Relaxed structures from a DFT study of the etch step (*Si)2SiF2 + HF(g) → (*Si)SiF3 + *SiH (HF breaking the Si-Si back bond; once the site has reacted with 1 F2) on Si(111), with one F on each top Si atom

They can include metastable forms and reference structures, such as a clean host or a free molecule. Learned potentials proposed many of the starting structures, and made any amorphous part.

A slab (F12H10Si54), relaxed in r2SCAN+rVV10 with the first 27 atoms held:
76
Lattice="11.531 0 0 -5.7655 9.9861 0 0 0 25" pbc="T T F"
H 1.922 1.11 6
H 5.765 1.11 6
H 9.609 1.11 6
H 0 4.438 6
H 3.844 4.438 6
H 7.687 4.438 6
H -1.922 7.767 6
H 1.922 7.767 6
H 5.766 7.767 6
Si 1.922 1.11 7.495
Si 5.765 1.11 7.495
Si 9.609 1.11 7.495
Si 0 4.438 7.495
Si 3.844 4.438 7.495
Si 7.687 4.438 7.495
Si -1.922 7.767 7.495
Si 1.922 7.767 7.495
Si 5.766 7.767 7.495
Si 0 0 8.28
Si 3.844 0 8.28
Si 7.687 0 8.28
Si -1.922 3.329 8.28
Si 1.922 3.329 8.28
Si 5.766 3.329 8.28
Si -3.844 6.657 8.28
Si 0 6.657 8.28
Si 3.844 6.657 8.28
Si 3.84 0.046 10.639
Si -1.907 3.308 10.627
Si 1.933 3.341 10.639
Si 3.847 6.636 10.644
Si 7.643 6.638 10.65
Si -0.099 6.708 10.56
Si -5.749 9.977 10.628
Si 1.937 9.98 10.619
Si 5.777 3.339 10.66
Si 1.802 5.618 11.245
Si 0.025 2.209 11.418
Si 7.703 2.205 11.418
Si -1.944 5.532 11.384
Si -3.821 8.867 11.407
Si -0.003 8.894 11.375
Si 3.856 8.861 11.394
Si 3.866 2.251 11.508
Si 5.756 5.527 11.568
F 3.245 4.816 13.464
Si 1.803 5.62 13.555
Si -1.788 5.505 13.722
Si 0.088 8.77 13.707
Si 3.925 8.824 13.738
Si 0.099 2.158 13.776
Si 7.769 2.153 13.771
Si -3.765 8.834 13.755
Si 3.99 2.109 13.896
Si 5.939 5.504 14.001
Si 5.903 0.937 14.539
Si 9.698 1.05 14.522
Si 0.101 4.377 14.516
Si 7.906 4.365 14.547
Si -1.842 7.711 14.503
Si 2.014 7.718 14.506
Si 2.018 1.047 14.57
Si 5.847 7.784 14.592
Si 4.516 4.026 15.16
F 3.295 4.697 15.946
F 5.972 0.765 16.13
F 9.673 1.052 16.123
F 0.102 4.44 16.113
F -1.843 7.71 16.104
F 1.976 7.692 16.103
F 5.778 8.127 16.149
F 1.942 1.024 16.169
F 8.115 4.272 16.151
F 5.405 3.399 16.338
F 6.202 5.804 17.169
H 6.742 5.061 17.302

A slab (F12H10Si54), relaxed in r2SCAN+rVV10 with the first 27 atoms held:
76
Lattice="11.531 0 0 -5.7655 9.9861 0 0 0 25" pbc="T T F"
H 1.922 1.11 6
H 5.765 1.11 6
H 9.609 1.11 6
H 0 4.438 6
H 3.844 4.438 6
H 7.687 4.438 6
H -1.922 7.767 6
H 1.922 7.767 6
H 5.766 7.767 6
Si 1.922 1.11 7.495
Si 5.765 1.11 7.495
Si 9.609 1.11 7.495
Si 0 4.438 7.495
Si 3.844 4.438 7.495
Si 7.687 4.438 7.495
Si -1.922 7.767 7.495
Si 1.922 7.767 7.495
Si 5.766 7.767 7.495
Si 0 0 8.28
Si 3.844 0 8.28
Si 7.687 0 8.28
Si -1.922 3.329 8.28
Si 1.922 3.329 8.28
Si 5.766 3.329 8.28
Si -3.844 6.657 8.28
Si 0 6.657 8.28
Si 3.844 6.657 8.28
Si 7.71 -0.001 10.63
Si 3.84 0.052 10.648
Si -1.912 3.312 10.625
Si 1.938 3.34 10.642
Si 3.838 6.64 10.638
Si 7.649 6.633 10.637
Si -0.097 6.72 10.559
Si -5.753 9.974 10.628
Si 5.769 3.315 10.661
Si 1.796 5.619 11.24
Si 0.022 2.211 11.398
Si 7.705 2.209 11.44
Si -1.935 5.537 11.378
Si -3.823 8.86 11.393
Si 0.001 8.905 11.386
Si 3.862 8.858 11.417
Si 5.752 5.515 11.507
Si 3.856 2.248 11.558
F 3.238 4.801 13.436
Si 1.809 5.619 13.548
Si 0.081 2.166 13.748
Si -1.771 5.516 13.711
Si -3.765 8.813 13.736
Si 0.099 8.798 13.722
Si 7.772 2.176 13.803
Si 3.941 8.815 13.775
Si 5.945 5.472 13.891
Si 3.967 2.123 13.985
Si 1.969 1.019 14.543
Si 9.7 1.051 14.532
Si 0.11 4.377 14.506
Si 7.916 4.407 14.549
Si -1.827 7.721 14.497
Si 2.014 7.715 14.515
Si 5.906 0.964 14.58
Si 5.867 7.711 14.562
Si 4.544 4.081 15.18
F 3.366 4.871 15.917
F 1.73 0.878 16.146
F 9.72 1.062 16.133
F 0.125 4.411 16.105
F 8.101 4.454 16.138
F -1.849 7.732 16.099
F 1.963 7.676 16.111
F 5.997 0.808 16.17
F 5.864 7.806 16.162
F 5.539 3.636 16.34
H 2.743 1.823 17.289
F 3.47 2.402 17.297

A slab (F12H10Si54), relaxed in r2SCAN+rVV10 with the first 27 atoms held:
76
Lattice="11.531 0 0 -5.7655 9.9861 0 0 0 25" pbc="T T F"
H 1.922 1.11 6
H 5.765 1.11 6
H 9.609 1.11 6
H 0 4.438 6
H 3.844 4.438 6
H 7.687 4.438 6
H -1.922 7.767 6
H 1.922 7.767 6
H 5.766 7.767 6
Si 1.922 1.11 7.495
Si 5.765 1.11 7.495
Si 9.609 1.11 7.495
Si 0 4.438 7.495
Si 3.844 4.438 7.495
Si 7.687 4.438 7.495
Si -1.922 7.767 7.495
Si 1.922 7.767 7.495
Si 5.766 7.767 7.495
Si 0 0 8.28
Si 3.844 0 8.28
Si 7.687 0 8.28
Si -1.922 3.329 8.28
Si 1.922 3.329 8.28
Si 5.766 3.329 8.28
Si -3.844 6.657 8.28
Si 0 6.657 8.28
Si 3.844 6.657 8.28
Si 7.71 -0.001 10.629
Si 3.84 0.051 10.649
Si -1.912 3.313 10.624
Si 1.94 3.339 10.643
Si 3.838 6.64 10.639
Si 7.648 6.634 10.637
Si -0.097 6.72 10.559
Si -5.752 9.974 10.628
Si 5.768 3.315 10.661
Si 1.797 5.618 11.241
Si 0.021 2.212 11.396
Si 7.705 2.21 11.439
Si -1.936 5.538 11.375
Si -3.823 8.86 11.394
Si 0.001 8.904 11.386
Si 3.862 8.858 11.417
Si 5.751 5.514 11.508
Si 3.858 2.245 11.561
F 3.229 4.788 13.445
Si 1.806 5.617 13.55
Si 0.079 2.168 13.745
Si -1.778 5.517 13.707
Si -3.766 8.814 13.738
Si 0.1 8.794 13.722
Si 7.771 2.177 13.802
Si 3.941 8.817 13.774
Si 5.939 5.472 13.894
Si 3.971 2.116 13.988
Si 1.966 1.023 14.541
Si 9.699 1.053 14.53
Si 0.102 4.379 14.505
Si 7.912 4.407 14.548
Si -1.828 7.72 14.497
Si 2.016 7.712 14.515
Si 5.911 0.958 14.581
Si 5.866 7.713 14.562
Si 4.546 4.073 15.182
F 3.365 4.845 15.931
F 1.717 0.89 16.144
F 9.72 1.064 16.132
F 0.115 4.413 16.104
F 8.11 4.457 16.136
F -1.849 7.731 16.099
F 1.966 7.674 16.111
F 6.019 0.8 16.169
F 5.862 7.807 16.162
F 5.553 3.633 16.335
H 2.783 1.773 17.257
F 3.542 2.31 17.272

A slab (F12H10Si54), relaxed in r2SCAN+rVV10 with the first 27 atoms held:
76
Lattice="11.531 0 0 -5.7655 9.9861 0 0 0 25" pbc="T T F"
H 1.922 1.11 6
H 5.765 1.11 6
H 9.609 1.11 6
H 0 4.438 6
H 3.844 4.438 6
H 7.687 4.438 6
H -1.922 7.767 6
H 1.922 7.767 6
H 5.766 7.767 6
Si 1.922 1.11 7.495
Si 5.765 1.11 7.495
Si 9.609 1.11 7.495
Si 0 4.438 7.495
Si 3.844 4.438 7.495
Si 7.687 4.438 7.495
Si -1.922 7.767 7.495
Si 1.922 7.767 7.495
Si 5.766 7.767 7.495
Si 0 0 8.28
Si 3.844 0 8.28
Si 7.687 0 8.28
Si -1.922 3.329 8.28
Si 1.922 3.329 8.28
Si 5.766 3.329 8.28
Si -3.844 6.657 8.28
Si 0 6.657 8.28
Si 3.844 6.657 8.28
Si 5.759 3.331 10.644
Si 9.615 3.315 10.618
Si 3.851 6.644 10.636
Si -3.805 6.682 10.588
Si -0.001 6.671 10.606
Si 1.922 9.984 10.623
Si 5.756 9.973 10.63
Si 3.825 0.072 10.666
Si 1.921 3.334 10.656
Si 5.832 5.569 11.343
Si 0.001 2.205 11.417
Si 7.691 2.216 11.403
Si -1.907 5.54 11.361
Si 1.899 5.56 11.426
Si -3.844 8.875 11.408
Si -0.023 8.894 11.368
Si 3.833 8.859 11.418
Si 3.834 2.289 11.588
Si 7.723 2.168 13.749
Si 5.935 5.391 13.654
Si -1.829 5.507 13.69
Si -3.948 8.674 13.749
Si -0.087 8.887 13.696
Si 0.018 2.13 13.769
H 4.983 4.268 13.808
Si 1.758 5.651 13.785
Si 3.801 8.786 13.774
Si 3.79 2.088 14.037
F 3.188 5.182 14.397
Si 5.821 1.044 14.541
Si 9.621 1.023 14.523
Si 7.845 4.386 14.491
Si 5.653 7.543 14.525
Si -1.947 7.702 14.491
Si 1.788 7.841 14.527
Si 1.843 0.871 14.554
Si -0.007 4.342 14.553
F 6.058 0.898 16.119
F 9.613 1.05 16.123
Si 3.694 3.301 16.067
F -0.268 4.389 16.129
F 7.843 4.433 16.091
F 5.677 7.565 16.123
F -1.915 7.706 16.091
F 1.794 7.864 16.129
F 1.682 0.831 16.151
F 4.822 4.376 16.322
F 2.294 3.926 16.445
F 3.935 2.169 17.133

A slab (F12H10Si54), relaxed in r2SCAN+rVV10 with the first 27 atoms held:
76
Lattice="11.531 0 0 -5.7655 9.9861 0 0 0 25" pbc="T T F"
H 1.922 1.11 6
H 5.765 1.11 6
H 9.609 1.11 6
H 0 4.438 6
H 3.844 4.438 6
H 7.687 4.438 6
H -1.922 7.767 6
H 1.922 7.767 6
H 5.766 7.767 6
Si 1.922 1.11 7.495
Si 5.765 1.11 7.495
Si 9.609 1.11 7.495
Si 0 4.438 7.495
Si 3.844 4.438 7.495
Si 7.687 4.438 7.495
Si -1.922 7.767 7.495
Si 1.922 7.767 7.495
Si 5.766 7.767 7.495
Si 0 0 8.28
Si 3.844 0 8.28
Si 7.687 0 8.28
Si -1.922 3.329 8.28
Si 1.922 3.329 8.28
Si 5.766 3.329 8.28
Si -3.844 6.657 8.28
Si 0 6.657 8.28
Si 3.844 6.657 8.28
Si 0.013 0.002 10.626
Si 9.614 3.312 10.621
Si -0.071 6.698 10.573
Si 3.838 6.654 10.632
Si 7.669 6.656 10.612
Si 1.939 9.98 10.629
Si 3.858 0.063 10.664
Si 1.944 3.339 10.651
Si 5.763 3.324 10.659
Si 1.83 5.607 11.292
Si 0.015 2.222 11.409
Si 7.695 2.208 11.423
Si -1.942 5.536 11.367
Si 5.768 5.546 11.44
Si -3.818 8.876 11.377
Si 0.007 8.883 11.4
Si 3.864 8.868 11.414
Si 3.862 2.264 11.6
F 2.911 4.338 13.64
Si 1.751 5.488 13.609
Si -1.948 5.477 13.7
Si 0.117 8.66 13.736
Si -3.769 8.815 13.711
Si 7.708 2.13 13.778
Si 0.038 2.166 13.759
Si 5.9 5.566 13.798
Si 3.923 8.813 13.769
Si 3.945 2.009 14.056
H 4.669 4.992 14.344
Si 9.652 1.047 14.527
Si 7.741 4.349 14.548
Si -0.076 4.383 14.519
Si 2.071 7.597 14.53
Si -1.872 7.674 14.493
Si 5.873 7.759 14.534
Si 5.903 0.841 14.564
Si 1.907 0.977 14.556
F 1.657 0.849 16.135
F 9.651 1.064 16.127
Si 4.031 3.25 16.073
F -0.083 4.434 16.117
F 7.976 4.407 16.128
F 2.034 7.612 16.128
F -1.889 7.693 16.094
F 5.868 7.805 16.135
F 6.045 0.798 16.164
F 2.956 4.404 16.235
F 5.434 3.875 16.446
F 3.727 2.195 17.196

A slab (F12H10Si54), relaxed in r2SCAN+rVV10 with the first 27 atoms held:
76
Lattice="11.531 0 0 -5.7655 9.9861 0 0 0 25" pbc="T T F"
H 1.922 1.11 6
H 5.766 1.11 6
H 9.609 1.11 6
H 0 4.438 6
H 3.844 4.438 6
H 7.687 4.438 6
H -1.922 7.767 6
H 1.922 7.767 6
H 5.766 7.767 6
Si 1.922 1.11 7.495
Si 5.766 1.11 7.495
Si 9.609 1.11 7.495
Si 0 4.438 7.495
Si 3.844 4.438 7.495
Si 7.687 4.438 7.495
Si -1.922 7.767 7.495
Si 1.922 7.767 7.495
Si 5.766 7.767 7.495
Si 0 0 8.28
Si 3.844 0 8.28
Si 7.687 0 8.28
Si -1.922 3.329 8.28
Si 1.922 3.329 8.28
Si 5.766 3.329 8.28
Si -3.844 6.658 8.28
Si 0 6.658 8.28
Si 3.844 6.658 8.28
Si 3.835 0.015 10.611
Si 7.704 0.004 10.621
Si -1.908 3.318 10.628
Si 1.922 3.335 10.632
Si -0.069 6.698 10.574
Si 5.77 9.974 10.627
Si 5.768 3.332 10.659
Si 3.846 6.633 10.652
Si 7.64 6.614 10.664
Si 1.826 5.596 11.295
Si 0.017 2.206 11.414
Si 3.846 2.215 11.438
Si 7.701 2.218 11.421
Si -1.923 5.54 11.399
Si -3.831 8.854 11.379
Si 0 8.901 11.366
Si 3.848 8.862 11.409
Si 5.736 5.508 11.6
Si 1.887 5.733 13.612
F 3.465 5.316 13.652
Si -1.673 5.559 13.735
Si -3.755 8.846 13.714
Si 0.044 8.943 13.698
Si 3.894 2.1 13.794
Si 0.094 2.185 13.768
Si 7.776 2.248 13.775
Si 3.907 8.872 13.76
Si 6.003 5.565 14.057
H 3.775 3.459 14.325
Si 1.982 1.025 14.535
Si 5.868 1.117 14.546
Si 9.685 1.105 14.526
Si 0.222 4.396 14.53
Si -1.817 7.774 14.493
Si 1.925 7.869 14.519
Si 7.993 4.454 14.563
Si 5.871 7.846 14.557
F 5.936 0.885 16.126
F 1.94 1.008 16.136
F 9.669 1.099 16.127
F 0.19 4.418 16.128
Si 4.971 4.877 16.077
F -1.839 7.777 16.094
F 1.874 7.852 16.117
F 5.852 8.12 16.137
F 8.104 4.346 16.162
F 3.442 5.261 16.244
F 5.099 3.346 16.445
F 5.753 5.65 17.199
